Relaxed crystal structures

Sr5TlAl5 (P-6m2), relaxed in r2SCAN:
{"group": "P-6m2", "cell": {"a": 5.858, "c": 10.811}, "sites": [["Sr", "1a", 0, 0, 0], ["Sr", "2h", "1/3", "2/3", 0.3281], ["Sr", "2i", "2/3", "1/3", 0.1962], ["Tl", "1c", "1/3", "2/3", 0], ["Al", "2g", 0, 0, 0.3081], ["Al", "3k", 0.827, 0.173, 0.5]]}

Zr3TiAl2 (P-6m2), relaxed in r2SCAN:
{"group": "P-6m2", "cell": {"a": 4.792, "c": 5.899}, "sites": [["Zr", "2g", 0, 0, 0.2413], ["Ti", "1c", "1/3", "2/3", 0], ["Al", "1e", "2/3", "1/3", 0], ["Al", "1d", "1/3", "2/3", 0.5], ["Zr", "1f", "2/3", "1/3", 0.5]]}

Zr2TiNbAl2 (P-6m2), relaxed in r2SCAN:
{"group": "P-6m2", "cell": {"a": 4.721, "c": 5.787}, "sites": [["Zr", "2g", 0, 0, 0.2515], ["Ti", "1c", "1/3", "2/3", 0], ["Al", "1e", "2/3", "1/3", 0], ["Al", "1d", "1/3", "2/3", 0.5], ["Nb", "1f", "2/3", "1/3", 0.5]]}

ZrTiAl (P63/mmc), relaxed in r2SCAN:
{"group": "P6_3/mmc", "cell": {"a": 4.684, "c": 5.856}, "sites": [["Zr", "2a", 0, 0, 0], ["Ti", "2c", "1/3", "2/3", 0.25], ["Al", "2d", "1/3", "2/3", 0.75]]}

Zr4Ti5Al3 (P-6m2), relaxed in r2SCAN:
{"group": "P-6m2", "cell": {"a": 4.706, "c": 11.817}, "sites": [["Zr", "2g", 0, 0, 0.1282], ["Zr", "2g", 0, 0, 0.376], ["Ti", "1c", "1/3", "2/3", 0], ["Ti", "1e", "2/3", "1/3", 0], ["Ti", "2h", "1/3", "2/3", 0.2551], ["Al", "2i", "2/3", "1/3", 0.2509], ["Al", "1d", "1/3", "2/3", 0.5], ["Ti", "1f", "2/3", "1/3", 0.5]]}

Zr9Ti3Al4 (P-6m2), relaxed in r2SCAN:
{"group": "P-6m2", "cell": {"a": 6.093, "c": 9.902}, "sites": [["Al", "1c", "1/3", "2/3", 0], ["Ti", "3j", 0.8404, 0.1596, 0], ["Al", "2g", 0, 0, 0.2382], ["Zr", "6n", 0.5011, 0.4989, 0.242], ["Al", "1f", "2/3", "1/3", 0.5], ["Zr", "3k", 0.1616, 0.8384, 0.5]]}

HfZrTi2Al2 (P-6m2), relaxed in r2SCAN:
{"group": "P-6m2", "cell": {"a": 4.664, "c": 11.67}, "sites": [["Hf", "2g", 0, 0, 0.1241], ["Zr", "2g", 0, 0, 0.374], ["Al", "1c", "1/3", "2/3", 0], ["Ti", "1e", "2/3", "1/3", 0], ["Ti", "2h", "1/3", "2/3", 0.2481], ["Al", "2i", "2/3", "1/3", 0.2482], ["Al", "1d", "1/3", "2/3", 0.5], ["Ti", "1f", "2/3", "1/3", 0.5]]}

HfTi3Al2 (P-6m2), relaxed in r2SCAN:
{"group": "P-6m2", "cell": {"a": 4.598, "c": 11.328}, "sites": [["Hf", "2g", 0, 0, 0.1289], ["Ti", "2g", 0, 0, 0.3794], ["Al", "1c", "1/3", "2/3", 0], ["Ti", "1e", "2/3", "1/3", 0], ["Ti", "2h", "1/3", "2/3", 0.2568], ["Al", "2i", "2/3", "1/3", 0.2551], ["Al", "1d", "1/3", "2/3", 0.5], ["Ti", "1f", "2/3", "1/3", 0.5]]}

LuTi5Al3 (P-6m2), relaxed in r2SCAN:
{"group": "P-6m2", "cell": {"a": 4.64, "c": 17.158}, "sites": [["Lu", "2g", 0, 0, 0.0896], ["Ti", "2g", 0, 0, 0.2629], ["Ti", "2g", 0, 0, 0.4198], ["Al", "1c", "1/3", "2/3", 0], ["Ti", "1e", "2/3", "1/3", 0], ["Ti", "2h", "1/3", "2/3", 0.1844], ["Al", "2i", "2/3", "1/3", 0.1787], ["Al", "2h", "1/3", "2/3", 0.3421], ["Ti", "2i", "2/3", "1/3", 0.3403], ["Ti", "1d", "1/3", "2/3", 0.5], ["Al", "1f", "2/3", "1/3", 0.5]]}

ZrTi5Al3 (P-6m2), relaxed in r2SCAN:
{"group": "P-6m2", "cell": {"a": 4.591, "c": 16.915}, "sites": [["Zr", "2g", 0, 0, 0.0877], ["Ti", "2g", 0, 0, 0.2568], ["Ti", "2g", 0, 0, 0.4186], ["Al", "1c", "1/3", "2/3", 0], ["Ti", "1e", "2/3", "1/3", 0], ["Ti", "2h", "1/3", "2/3", 0.1747], ["Al", "2i", "2/3", "1/3", 0.1734], ["Al", "2h", "1/3", "2/3", 0.3375], ["Ti", "2i", "2/3", "1/3", 0.3371], ["Ti", "1d", "1/3", "2/3", 0.5], ["Al", "1f", "2/3", "1/3", 0.5]]}

ZrTi5Al3 (P-6m2), relaxed in PBEsol:
{"group": "P-6m2", "cell": {"a": 4.564, "c": 16.712}, "sites": [["Zr", "2g", 0, 0, 0.0877], ["Ti", "2g", 0, 0, 0.2568], ["Ti", "2g", 0, 0, 0.4186], ["Al", "1c", "1/3", "2/3", 0], ["Ti", "1e", "2/3", "1/3", 0], ["Ti", "2h", "1/3", "2/3", 0.1742], ["Al", "2i", "2/3", "1/3", 0.1731], ["Al", "2h", "1/3", "2/3", 0.3372], ["Ti", "2i", "2/3", "1/3", 0.3371], ["Ti", "1d", "1/3", "2/3", 0.5], ["Al", "1f", "2/3", "1/3", 0.5]]}

HfTi5Al3 (P-6m2), relaxed in r2SCAN:
{"group": "P-6m2", "cell": {"a": 4.579, "c": 16.857}, "sites": [["Hf", "2g", 0, 0, 0.0868], ["Ti", "2g", 0, 0, 0.2555], ["Ti", "2g", 0, 0, 0.4184], ["Al", "1c", "1/3", "2/3", 0], ["Ti", "1e", "2/3", "1/3", 0], ["Ti", "2h", "1/3", "2/3", 0.1732], ["Al", "2i", "2/3", "1/3", 0.1718], ["Al", "2h", "1/3", "2/3", 0.3368], ["Ti", "2i", "2/3", "1/3", 0.3364], ["Ti", "1d", "1/3", "2/3", 0.5], ["Al", "1f", "2/3", "1/3", 0.5]]}

Ti2Al (P-6m2), relaxed in r2SCAN:
{"group": "P-6m2", "cell": {"a": 4.552, "c": 13.936}, "sites": [["Ti", "2g", 0, 0, 0.0968], ["Ti", "2g", 0, 0, 0.2993], ["Ti", "1b", 0, 0, 0.5], ["Al", "1c", "1/3", "2/3", 0], ["Ti", "1e", "2/3", "1/3", 0], ["Ti", "2h", "1/3", "2/3", 0.2022], ["Al", "2i", "2/3", "1/3", 0.1939], ["Al", "2h", "1/3", "2/3", 0.4035], ["Ti", "2i", "2/3", "1/3", 0.3857]]}
